Relaxed structures: amorphous Zn52Ga32Sn16 oxide

A learned potential made each cell by melting and quenching, and DFT then relaxed it at 0 K.

A cell of the glass, with its volume free (Ga14O58Sn7Zn23), relaxed in r2SCAN+rVV10:
102
Lattice="10.6806 0 0 0 10.6806 0 0 0 10.6806" pbc="T T T"
O 3.55 6.36 0.023
O 8.589 7.981 0.292
O 5.287 0.613 0.444
O 7.102 2.492 0.412
Zn 2.572 4.679 0.414
O 9.582 5.137 0.606
Ga 10.142 6.887 0.552
Sn 1.284 0.647 0.762
Zn 8.919 2.108 0.907
O 0.201 2.35 0.898
O 5.391 8.438 1.045
Zn 5.954 4.07 1.132
Zn 7.104 6.926 1.181
O 2.41 9.616 1.175
Zn 9.034 9.712 1.154
O 3.034 1.545 1.545
Ga 4.293 7.007 1.571
Zn 4.1 10.318 1.777
Zn 6.399 1.351 2.108
O 5.54 5.827 2.23
O 10.617 10.423 2.195
O 2.201 4.205 2.274
O 0.097 7.33 2.281
Zn 1.29 8.874 2.626
O 7.94 10.618 2.594
O 5.334 3.029 2.669
O 2.915 7.276 2.704
O 8.929 2.498 2.799
Ga 3.408 2.844 2.759
Zn 0.112 3.317 2.788
O 7.942 7.099 3.011
O 5.162 0.186 3.291
Zn 1.88 5.72 3.435
Zn 6.585 9.488 3.372
Ga 9.613 6.582 3.507
Sn 9.583 0.836 3.773
O 10.654 5.03 3.942
Zn 6.341 6.416 3.88
O 0.681 1.802 3.951
O 5.353 8.127 4.174
O 2.255 9.288 4.279
Ga 3.469 7.875 4.443
O 3.462 2.55 4.546
Zn 5.651 3.548 4.487
Zn 4.408 0.863 4.975
O 2.602 6.324 5.11
O 10.227 9.84 5.07
O 7.378 9.714 5.245
O 6.2 5.184 5.273
O 9.652 6.94 5.368
O 8.745 1.534 5.494
Zn 1.784 2.252 5.455
Ga 10.453 5.056 5.848
Ga 1.28 9.708 5.784
O 5.779 2.3 5.919
Ga 5.736 8.694 5.992
Sn 8.866 8.67 6.009
Zn 7.016 0.782 6.236
O 8.768 4.327 6.305
O 2.357 0.415 6.418
O 3.941 8.164 6.387
O 5.208 10.435 6.423
O 0.546 3.385 6.547
O 7.134 7.544 6.494
Sn 7.295 5.555 6.904
Ga 2.515 6.966 6.872
O 1.297 8.415 7.132
Sn 9.367 2.485 7.184
O 0.833 5.822 7.198
O 3.061 2.965 7.33
Ga 4.918 2.912 7.415
Zn 3.648 9.935 7.483
O 10.642 1.05 7.85
Ga 1.948 4.389 7.85
O 7.894 1.184 7.95
O 5.939 4.448 7.983
O 3.354 5.698 7.977
O 9.265 8.961 7.971
Zn 1.856 1.435 8.063
Zn 10.544 7.258 8.219
O 8.546 6.289 8.375
O 5.127 1.71 8.79
O 5.74 7.307 8.899
Ga 9.757 10.55 8.943
O 9.186 3.362 8.997
Zn 7.7 8.006 9.061
O 3.517 9.224 9.211
O 6.609 9.701 9.198
Sn 4.878 5.573 9.369
O 1.617 4.058 9.591
Sn 6.818 0.972 9.671
O 2.425 1.197 9.813
Zn 8.246 4.848 9.772
O 0.704 7.186 9.946
Ga 5.15 8.813 9.88
Zn 1.906 8.679 10.061
O 0.392 10.017 10.131
Zn 10.604 3.774 10.246
O 8.681 0.405 10.414
Ga 4.028 1.882 10.389
O 4.33 3.767 10.533
O 6.622 5.442 10.576

A cell of the glass, with its volume free (Ga14O57Sn7Zn22), relaxed in r2SCAN+rVV10:
100
Lattice="10.6257 0 0 0 10.6257 0 0 0 10.6257" pbc="T T T"
O 6.889 8.956 0.073
O 3.82 1.383 0.248
O 8.649 2.926 0.247
O 7.293 5.53 0.308
O 6.753 1.04 0.539
Zn 5.445 2.547 0.457
Ga 1.238 5.21 0.547
O 9.58 10.532 0.736
Zn 6.324 7.019 1.006
O 1.593 10.275 1.059
O 2.374 3.83 1.184
O 4.467 6.324 1.195
Zn 8.616 4.572 1.373
O 1.151 6.787 1.5
Zn 2.995 9.035 1.583
Sn 8.503 1.542 1.655
Ga 10.022 7.366 1.73
Ga 6.377 9.918 1.671
Zn 4.096 4.673 2.047
O 10.565 4.433 2.166
Zn 3.953 1.342 2.342
O 5.111 3.024 2.289
O 4.634 10.183 2.324
Ga 0.232 10.418 2.315
O 8.813 6.231 2.637
O 6.271 8.161 2.615
O 10.255 1.504 2.674
Zn 1.031 2.871 2.696
O 7.665 0.107 2.794
O 7.971 3.18 2.806
O 10.198 8.755 2.913
Zn 2.251 6.415 3.119
O 2.703 8.265 3.389
O 2.725 2.128 3.616
Ga 6.353 3.459 3.633
Zn 7.148 6.837 3.688
Zn 4.664 8.636 3.741
O 3.413 5.121 3.796
Sn 9.952 5.138 4.021
O 1.213 10.362 3.96
O 6.176 5.19 4.161
Zn 7.8 0.828 4.515
O 0.701 6.525 4.459
O 0.691 3.67 4.637
Sn 0.834 8.521 4.591
Ga 2.39 0.792 4.846
O 6.249 2.167 4.997
Zn 2.618 3.847 4.991
O 8.256 7.05 5.201
O 3.917 10.341 5.224
Zn 4.69 5.707 5.396
O 4.856 7.658 5.473
O 8.965 4.283 5.55
O 6.916 10.158 5.718
O 8.896 1.615 5.902
Ga 10.378 2.699 5.93
O 1.227 1.393 6.119
Zn 8.142 8.663 6.109
O 10.122 9.014 6.073
Sn 5.343 0.73 6.316
Zn 7.855 5.696 6.418
O 2.031 8.533 6.406
Ga 3.832 8.799 6.436
Zn 7.399 3.075 6.552
O 3.238 4.863 6.57
O 3.836 2.039 6.671
O 6.158 4.725 7.03
Zn 8.279 0.394 7.292
Ga 0.534 8.491 7.527
Ga 2.132 1.945 7.628
O 0.381 3.208 7.639
O 6.553 1.503 7.664
Zn 4.471 3.679 7.705
O 4.749 9.737 7.799
Zn 1.904 5.275 7.944
O 0.411 6.694 7.933
O 7.853 9.184 8.114
O 8.145 6.374 8.268
O 8.159 3.614 8.408
O 2.186 0.43 8.723
O 2.74 3.323 8.756
Zn 6.091 8.536 8.756
O 9.027 0.967 9
Sn 6.725 5.136 9.045
O 5.366 6.756 9.058
O 0.044 9.403 9.053
Ga 9.729 6.37 9.189
Sn 9.873 2.936 9.272
Zn 7.203 1.966 9.405
O 5.529 3.568 9.485
Zn 3.803 10.39 9.553
O 2.375 5.87 9.757
Sn 8.758 9.468 9.891
Ga 0.864 0.137 10.046
O 10.401 4.843 10.023
Ga 3.838 6.863 10.174
O 0.727 2.012 10.356
Ga 2.523 2.61 10.416
O 3.697 8.694 10.43
O 9.422 7.608 10.603

A cell of the glass, with its volume free (Ga14O58Sn7Zn23), relaxed in r2SCAN+rVV10:
102
Lattice="10.7056 0 0 0 10.7056 0 0 0 10.7056" pbc="T T T"
O 5.225 3.898 0.054
O 10.644 9.704 0.107
O 3.364 1.614 0.218
Zn 1.557 8.616 0.339
Sn 6.916 10.299 0.315
Ga 4 5.214 0.37
Ga 10.192 0.71 0.662
Ga 4.601 8.357 0.825
O 3.133 9.578 0.807
O 8.873 6.205 0.867
O 6.766 8.431 1.135
Sn 5.18 2.181 1.167
O 8.511 0.354 1.319
O 1.06 4.369 1.385
Sn 8.004 4.322 1.654
O 0.997 7.331 1.703
O 5.655 0.251 1.823
Zn 2.74 0.599 1.877
O 9.369 2.864 1.974
O 6.439 5.701 1.992
O 0.742 1.133 2.091
O 3.683 5.472 2.118
O 6.732 2.874 2.305
Sn 7.808 7.176 2.336
Ga 0.433 3.02 2.37
Zn 1.878 5.74 2.545
O 4.494 7.973 2.645
O 3.911 2.58 2.695
Zn 8.052 1.578 2.802
O 9.115 8.443 3.138
Ga 5.053 6.273 3.211
Ga 0.184 7.888 3.231
O 8.8 5.412 3.284
Zn 4.92 9.767 3.259
O 3.252 10.672 3.599
Zn 0.043 0.448 3.81
O 6.677 7.299 4.114
O 0.599 3.366 4.185
Ga 4.393 3.373 4.245
O 0.81 6.313 4.162
O 8.903 0.654 4.263
Zn 7.933 9.656 4.289
O 0.675 9.312 4.353
O 4.364 5.21 4.596
Sn 10.026 4.908 4.809
O 6.045 10.006 4.811
Ga 2.283 10.202 5.013
O 5.937 2.841 5.223
O 8.787 3.381 5.35
O 1.104 0.895 5.477
Zn 6.126 1.02 5.577
O 3.271 2.884 5.722
Zn 1.955 6.366 5.836
Zn 9.144 1.539 6.048
Sn 7.422 7.107 5.966
O 8.523 8.812 5.964
Sn 1.285 2.821 6.149
O 9.153 6.132 6.14
Zn 10.413 8.993 6.138
Ga 7.234 3.765 6.225
O 3.085 9.233 6.291
O 0.767 4.748 6.392
O 6.523 5.427 6.387
Zn 4.919 9.5 6.493
Zn 4.633 5.21 6.603
O 7.61 0.724 6.842
O 0.814 7.612 6.811
O 3.388 6.503 7.101
O 6.23 8.26 7.253
O 4.964 0.773 7.379
O 10.415 2.167 7.381
Ga 3.97 2.318 7.408
Zn 7.706 9.641 7.554
Zn 10.427 6.312 7.721
O 10.416 10.051 7.847
Zn 1.907 8.762 7.894
O 7.554 3.215 8.004
O 4.897 3.79 8
O 2.197 2.311 8.054
Ga 0.764 0.85 8.416
Zn 6.703 1.404 8.398
Zn 2.782 6.344 8.849
O 9.058 7.521 8.774
O 2.168 10.39 8.83
Zn 9.459 3.203 8.985
Zn 5.767 7.589 9.058
O 10.12 5.064 9.197
O 6.767 5.959 9.162
Ga 6.359 4.128 9.253
Ga 9.734 9.112 9.343
O 8.095 10.075 9.397
O 1.3 7.375 9.555
Ga 8.521 5.987 9.768
O 5.31 9.374 9.949
Zn 3.747 10.639 9.852
O 0.124 1.84 9.991
O 2.527 4.781 9.987
Zn 2.114 2.896 10.063
O 6.23 1.38 10.232
O 4.294 6.915 10.311
O 7.992 3.958 10.371
Zn 0.679 5.703 10.654

A cell of the glass, with its volume free (Ga14O58Sn7Zn23), relaxed in r2SCAN+rVV10:
102
Lattice="10.6282 0 0 0 10.6282 0 0 0 10.6282" pbc="T T T"
O 8.638 4.566 0.048
O 3.337 4.879 0.302
O 8.492 9.593 0.311
Sn 6.629 8.979 0.415
Ga 4.156 6.63 0.642
O 10.625 0.464 0.679
Zn 1.632 9.932 0.681
Zn 0.269 2.343 1.025
O 2.255 2.545 1.079
Ga 4.681 3.716 1.066
O 5.611 5.336 1.1
O 0.568 5.905 1.119
O 7.804 1.534 1.394
Zn 1.831 4.413 1.508
O 5.36 10.293 1.509
Ga 9.348 5.289 1.611
O 8.232 6.923 1.627
O 5.5 7.801 1.66
Ga 9.168 0.015 1.765
O 3.06 7.534 1.998
O 10.108 3.613 2.153
Ga 4.16 9.148 2.375
O 2.629 10.312 2.373
Zn 6.05 1.108 2.467
O 0.087 8.659 2.451
O 4.684 2.604 2.58
Ga 1.159 6.937 2.631
Zn 2.909 1.618 2.708
Sn 6.544 6.162 2.682
O 7.77 4.564 2.829
O 8.011 9.728 2.934
Sn 8.518 2.759 3.132
O 2.351 5.314 3.19
O 9.759 1.12 3.301
Sn 9.001 8.002 3.325
O 10.077 6.189 3.411
Zn 1.399 9.516 3.736
O 1.645 2.531 3.897
O 7.002 1.691 4.033
O 5 5.834 3.954
Ga 3.496 6.973 4.095
O 7.323 7.277 4.119
O 4.394 8.797 4.221
O 1.747 7.665 4.298
Ga 2.24 4.138 4.607
Zn 8.051 -0.001 4.715
Zn 5.362 2.621 4.725
O 9.466 3.344 4.884
Ga 9.992 5.141 4.911
Sn 0.206 1.677 5.093
O 4.115 1.049 5.32
O 9.238 8.7 5.325
O 0.995 10.459 5.287
O 3.774 3.724 5.575
O 6.409 3.969 5.714
O 1.021 5.025 5.699
Sn 4.837 9.89 5.849
O 3.473 6.555 5.949
Zn 7.725 7.618 6.022
O 9.266 0.798 6.072
Sn 5.123 5.451 6.062
O 8.893 5.968 6.137
O 6.782 10.074 6.2
Zn 1.625 6.838 6.344
Ga 10.45 9.58 6.488
O 1.447 2.178 6.615
Zn 8.051 4.126 6.618
O 6.059 7.128 6.728
Ga 3.345 2.272 6.786
O 1.017 8.363 7.261
Zn 7.925 0.378 7.538
O 4.129 9.343 7.618
O 5.007 1.836 7.729
O 9.707 3.964 7.655
Zn 10.011 5.987 7.715
Zn 0.974 3.623 7.88
O 4.782 5.024 8.046
O 9.595 10.001 8.179
Zn 5.124 7.61 8.334
O 1.273 5.662 8.402
O 2.865 3.188 8.478
Ga 5.578 3.431 8.547
O 7.264 4.208 8.524
Zn 2.309 8.849 8.692
Zn 4.488 0.263 8.91
Zn 3.084 5.242 8.921
O 8.219 1.68 9.073
Ga 8.973 3.446 9.265
O 9.365 6.859 9.255
Zn 10.142 0.781 9.356
O 0.155 2.592 9.647
O 3.636 7.307 9.595
Zn 9.654 8.693 9.647
O 6.238 10.486 9.649
O 2.716 0.091 9.698
Zn 7.626 5.96 9.726
O 6.53 7.54 9.69
Zn 2.346 1.986 9.846
Zn 0.69 6.647 9.984
O 0.966 8.56 10.151
O 5.522 2.702 10.341
Ga 6.929 1.435 10.369

A cell of the glass, with its volume free (Ga14O58Sn7Zn23), relaxed in r2SCAN+rVV10:
102
Lattice="10.8366 0 0 0 10.8366 0 0 0 10.8366" pbc="T T T"
O 2.249 0.816 0.04
Ga 1.566 4.801 0.147
Ga 7.819 8.723 0.306
O 7.648 3.779 0.553
Zn 8.026 5.644 0.635
O 10.172 0.557 0.689
O 5.959 9.649 0.793
O 4.567 6.436 0.972
Sn 0.815 1.881 1.114
Zn 4.037 2.54 1.135
O 7.008 7.227 1.069
O 1.36 6.252 1.294
Zn 10.559 7.408 1.345
O 2.285 3.361 1.447
Ga 5.119 8.14 1.442
Ga 9.024 0.091 2.047
O 7.456 0.982 1.983
O 8.591 9.089 2.007
O 3.3 8.567 2.053
Zn 7.238 2.888 2.184
O 9.199 6.149 2.221
O 4.383 0.879 2.309
O 5.338 3.371 2.285
Zn 5.322 5.269 2.448
Sn 2.898 10.457 2.545
O 1.337 0.728 2.732
Zn 6.075 10.643 2.665
O 10.782 2.92 2.92
O 0.616 8.326 2.912
Sn 2.176 6.955 3.027
Sn 7.711 7.43 3.063
O 5.885 8.553 3.226
Zn 1.751 3.763 3.268
Zn 9.638 4.561 3.356
O 3.684 5.635 3.442
O 9.708 0.016 3.742
O 6.713 5.852 3.743
Zn 4.849 2.27 3.932
O 8.042 3.435 3.906
O 1.065 5.476 3.97
Ga 10.271 9.129 4.104
Zn 0.13 1.467 4.287
O 3.491 10.214 4.441
O 6.174 0.807 4.554
O 2.961 3.021 4.605
O 8.8 8.098 4.587
Zn 4.573 8.49 4.659
Zn 7.945 1.665 4.837
O 2.838 7.607 4.89
O 5.367 3.788 5.117
Ga 3.842 4.743 5.052
Ga 7.036 4.473 5.261
O 9.592 5.245 5.342
Ga 0.597 5.419 5.742
O 0.387 9.376 5.664
O 1.496 1.135 5.843
O 9.613 1.516 5.899
Ga 2.918 0 6.048
Zn 8.733 6.877 6.072
Ga 5.77 0.164 6.244
Ga 1.695 8.219 6.209
O 5.295 9.158 6.347
Ga 2.274 2.862 6.41
Zn 9.457 3.563 6.393
O 7.545 2.894 6.523
O 0.618 3.748 6.525
O 7.131 5.819 6.572
Zn 10.825 0.13 6.697
O 2.999 4.721 6.664
O 4.218 1.008 6.941
O 0.945 6.749 6.95
O 7.351 10.776 7.129
O 2.689 9.39 7.271
Sn 8.433 1.497 7.846
O 8.889 7.598 7.814
Zn 7.818 9.144 8.079
O 2.162 2.316 8.243
Zn 2.315 5.738 8.208
Sn 4.541 8.68 8.159
O 9.973 0.2 8.35
O 9.58 3.091 8.374
Ga 7.186 6.196 8.402
Zn 0.61 3.483 8.679
O 6.314 7.892 8.746
O 3.58 7.125 8.891
Zn 10.112 6.788 9.118
Sn 3.406 1.145 9.233
O 5.884 5.107 9.274
O 0.698 5.463 9.327
O 4.56 10.332 9.273
O 7.305 1.774 9.443
O 8.559 5.619 9.592
Zn 6.287 3.341 9.847
O 3.097 4.621 9.947
O 7.928 9.995 9.873
Zn 9.966 10.137 10.014
Zn 9.086 3.643 10.13
Ga 4.419 5.873 10.053
Zn 6.274 0.298 10.276
O 4.833 2.042 10.28
O 9.822 8.202 10.579
O 0.171 3.381 10.76

A cell of the glass, with its volume free (Ga14O57Sn7Zn22), relaxed in r2SCAN+rVV10:
100
Lattice="10.6473 0 0 0 10.6473 0 0 0 10.6473" pbc="T T T"
Ga 2.113 2.228 0.276
O 8.069 5.532 0.292
Ga 6.359 9.494 0.334
O 6.23 3.028 0.495
O 4.547 10 0.512
O 0.617 5.699 0.62
Zn 0.049 10.485 0.647
Sn 8.095 2.256 0.942
O 3.475 4.8 0.875
O 3.712 1.979 1.225
O 3.086 7.6 1.211
O 6.833 0.402 1.408
O 6.337 8.06 1.406
O 1.117 3.025 1.605
Zn 9.458 5.678 1.633
Zn 6.85 6.253 1.561
O 9.376 0.796 1.661
Sn 1.184 7.972 1.822
Sn 4.77 3.648 1.897
Sn 4.873 0.584 2.091
Sn 1.832 4.925 2.102
O 9.846 7.703 2.066
O 8.569 3.59 2.292
Zn 4.567 8.088 2.347
O 5.81 5.077 2.637
O 1.227 9.799 2.584
Zn 8.221 0.066 2.996
O 5.52 2.211 3.122
O 0.029 5 3.236
Zn 1.646 2.3 3.326
O 8.028 6.161 3.344
O 1.884 6.649 3.318
O 3.087 3.877 3.393
O 4.715 9.866 3.451
Ga 8.826 7.777 3.619
O 5.04 7.165 3.952
Sn 9.249 3.768 4.121
O 7.743 9.167 4.079
Ga 1.587 10.157 4.349
O 2.602 1.06 4.354
Ga 6.416 5.618 4.351
O 0.066 2.458 4.468
O 7.823 1.213 4.584
Ga 0.506 6.152 4.701
Ga 6.414 2.371 4.758
O 7.382 3.931 4.938
O 10.217 7.742 4.881
Zn 3.598 6.465 4.978
Zn 6.047 8.365 5.052
Zn 4.148 0.006 5.205
Zn 3.636 3.369 5.316
O 10.632 10.489 5.289
O 4.909 4.872 5.498
O 2.716 9.196 5.488
O 9.882 5.006 5.631
O 4.95 1.867 5.78
Zn 7.648 10.404 5.775
O 6.869 6.705 5.877
O 1.842 6.407 6.004
Ga 0.191 1.598 6.095
Ga 10.298 8.942 6.27
O 5.749 9.867 6.39
O 2.223 3.693 6.622
O 4.28 7.251 6.821
O 9.526 2.533 7.04
O 8.681 9.406 6.98
Ga 2.628 8.155 7.062
Ga 9.212 4.365 7.231
Sn 5.698 5.724 7.237
O 1.371 1.024 7.365
Ga 1.599 5.204 7.434
Zn 5.609 0.945 7.459
O 0.836 8.579 7.648
Zn 2.641 2.356 7.948
O 7.628 4.902 7.976
Zn 5.427 8.625 8.011
O 10.578 5.119 8.316
O 7.016 1.764 8.392
O 4.77 4.43 8.481
Zn 8.882 1.616 8.637
O 3.493 9.084 8.574
O 4.219 1.574 8.713
Zn 0.872 10.354 8.661
O 2.255 6.413 8.789
O 6.126 6.951 8.828
Ga 8.551 9.24 8.807
O 9.091 7.527 9.135
Zn 5.79 2.967 9.229
O 6.795 9.59 9.234
Ga 7.778 6.241 9.307
Zn 0.32 7.084 9.371
O 9.673 10.58 9.399
O 1.943 3.439 9.542
Zn 3.34 4.974 9.627
Zn 3.57 0.081 9.673
Zn 2.913 8.015 10.048
O 9.303 2.831 10.121
Zn 0.087 4.107 10.069
O 1.698 0.547 10.341
O 0.903 8.614 10.552
